Relaxed structures: Im-3 IrP3(110) on F-43m TiPtGe(110)

1 cell of IrP3(110) on 2 of TiPtGe(110), with [1-11] along [1-1-2]; the film is strained by +4.7% and +4.7% in the plane and −2.6% along its normal. The learned potential PET-MAD placed the film on the substrate, for up to three pairs of terminations. DFT then relaxed up to 6 Å on each side of the interface, with the rest of the substrate held and the rest of the film rigid, and the same atoms of each slab alone.

The interface (22 Ge, 16 Ir, 48 P, 22 Pt and 22 Ti atoms), relaxed in r2SCAN+rVV10:
130
Lattice="4.1981 5.937 0 -4.1981 5.937 0 0 0 57.6" pbc="T T F"
Ge 0.001 2.986 6.825
Ge 0.001 8.923 6.825
Ti 0.003 5.911 6.918
Ti 0.003 11.848 6.918
Pt -2.098 4.435 6.991
Pt 2.1 4.435 6.991
Ti -2.098 8.893 8.947
Ti 2.1 8.893 8.947
Pt -0.002 1.472 8.982
Ge -2.098 5.959 8.986
Ge 2.1 5.959 8.986
Pt -0.002 7.409 8.982
Ti 0.001 0.004 11.066
Ge 0 2.973 11.066
Pt -2.1 4.459 11.051
Pt 2.098 4.459 11.051
Ti 0.001 5.941 11.066
Ge 0 8.91 11.066
Pt 0 1.484 13.15
Ti -2.099 2.969 13.15
Ti 2.099 2.969 13.15
Ge -2.099 5.937 13.15
Ge 2.099 5.937 13.15
Pt 0 7.421 13.15
Ti 0 0 15.249
Ge 0 2.969 15.249
Pt -2.099 4.453 15.249
Pt 2.099 4.453 15.249
Ti 0 5.937 15.249
Ge 0 8.905 15.249
Pt 0 1.484 17.348
Ti -2.099 2.969 17.348
Ti 2.099 2.969 17.348
Ge -2.099 5.937 17.348
Ge 2.099 5.937 17.348
Pt 0 7.421 17.348
Ti 0 0 19.447
Ge 0 2.969 19.447
Pt -2.099 4.453 19.447
Pt 2.099 4.453 19.447
Ti 0 5.937 19.447
Ge 0 8.905 19.447
Pt 0 1.484 21.546
Ti -2.099 2.969 21.546
Ti 2.099 2.969 21.546
Ge -2.099 5.937 21.546
Ge 2.099 5.937 21.546
Pt 0 7.421 21.546
Ge 0.002 2.979 23.616
Pt -2.102 4.451 23.623
Pt 2.091 4.452 23.645
Ti 4.193 5.931 23.63
Ti -0.005 5.951 23.671
Ge -0.016 8.894 23.66
Pt 0.013 1.488 25.679
Ge -2.11 5.925 25.707
Ge 2.098 5.952 25.734
Ti 2.096 8.845 25.672
Ti 2.061 2.977 25.775
Pt -0.039 7.416 25.82
Pt -2.115 4.411 27.683
Ge 0.02 3.032 27.794
Pt 2.043 4.554 27.806
Ge -0.053 9.05 27.799
Ti 0.073 0.177 27.93
Ti -0.158 6.063 28.045
Ir 2.352 8.006 29.163
P -2.261 5.946 29.525
P 2.542 5.844 29.696
P 0.212 8.099 30.145
P 1.294 2.912 31.025
P -0.954 2.93 31.053
Ir -1.912 5.093 31.745
Ir 2.167 5.083 31.813
P 0.115 6.376 31.78
P 0.136 9.85 31.77
P -2.925 7.13 32.575
P 3.165 7.106 32.611
P 0.112 8.146 33.363
P -1.1 4.236 33.787
P 1.307 4.215 33.814
Ir 2.217 8.054 34.55
Ir -1.99 8.044 34.557
P -1.102 5.938 35.316
P 1.326 5.919 35.312
P 0.11 2.069 35.732
P -1.039 8.941 36.518
P 1.268 8.931 36.52
P 0.108 0.394 37.281
Ir -1.991 5.081 37.319
Ir 2.211 5.083 37.32
P 0.115 3.835 37.361
P -1.052 7.165 38.118
P 1.256 7.156 38.123
P 0.112 2.164 38.911
P -2.88 4.228 39.322
P -1.111 10.18 39.329
Ir 2.209 8.05 40.08
Ir -1.99 8.051 40.081
P -2.872 5.919 40.833
P 3.096 5.938 40.837
P 0.11 8.006 41.253
P -1.039 3.004 42.039
P 1.268 2.994 42.042
Ir -1.987 5.083 42.841
Ir 2.207 5.081 42.84
P 0.108 6.331 42.802
P 0.115 9.772 42.883
P -2.942 7.156 43.645
P 3.146 7.165 43.64
P 0.112 8.101 44.433
P 1.318 4.228 44.843
P -1.111 4.243 44.851
Ir -1.989 8.05 45.601
Ir 2.208 8.051 45.602
P -1.108 5.916 46.383
P 1.335 5.927 46.382
P 0.11 2.044 46.783
P -1.059 9.014 47.513
P 1.256 8.989 47.504
P 0.142 0.339 48.315
P 0.135 3.777 48.434
Ir -1.981 5.023 48.368
Ir 2.244 5.08 48.388
P -1.032 7.159 49.049
P 1.21 7.366 49.103
P 0.232 2.029 49.926
P 1.156 9.6 50.251
P -0.992 9.991 50.313
Ir -1.914 8.04 50.835

The strained slab of Im-3 IrP3(110) alone (16 Ir and 48 P atoms), relaxed in r2SCAN+rVV10:
64
Lattice="4.1981 5.937 0 -4.1981 5.937 0 0 0 34.56" pbc="T T F"
Ir 2.258 8.234 6.491
P 3.192 6.248 6.981
P -2.984 6.668 7.078
P 0.226 8.329 7.412
P 1.245 2.927 8.219
P -1.017 3.18 8.252
P 0.135 6.597 8.911
Ir -1.979 5.323 8.959
Ir 2.246 5.285 8.959
P 0.147 9.993 9.033
P 3.134 7.291 9.815
P -2.94 7.296 9.854
P 0.119 8.303 10.583
P -1.085 4.433 10.98
P 1.327 4.421 10.973
Ir -1.979 8.236 11.767
Ir 2.216 8.227 11.752
P -1.091 6.129 12.516
P 1.337 6.111 12.512
P 0.121 2.26 12.932
P -1.027 9.133 13.718
P 1.279 9.123 13.721
P 0.119 0.586 14.481
Ir -1.98 5.273 14.519
Ir 2.223 5.275 14.52
P 0.127 4.027 14.562
P 1.268 7.348 15.324
P -1.04 7.357 15.319
P 0.123 2.355 16.112
P -2.869 4.42 16.522
P 3.099 4.435 16.53
Ir -1.979 8.242 17.281
Ir 2.22 8.242 17.28
P -2.861 6.111 18.034
P 3.107 6.129 18.038
P 0.121 8.197 18.454
P -1.027 3.196 19.24
P 1.279 3.186 19.242
Ir -1.976 5.275 20.042
Ir 2.218 5.273 20.041
P 0.12 6.523 20.003
P 0.127 9.963 20.084
P -2.931 7.348 20.845
P 3.158 7.357 20.84
P 0.123 8.292 21.634
P 1.33 4.42 22.044
P -1.099 4.435 22.052
Ir -1.978 8.242 22.802
Ir 2.219 8.242 22.803
P -1.097 6.108 23.583
P 1.347 6.118 23.582
P 0.121 2.235 23.984
P -1.048 9.206 24.713
P 1.268 9.18 24.705
P 0.153 0.53 25.515
P 0.147 3.968 25.635
Ir -1.97 5.214 25.568
Ir 2.255 5.271 25.589
P -1.02 7.35 26.25
P 1.222 7.557 26.304
P 0.243 2.221 27.127
P 1.167 9.792 27.452
P -0.981 10.182 27.513
Ir -1.902 8.231 28.036
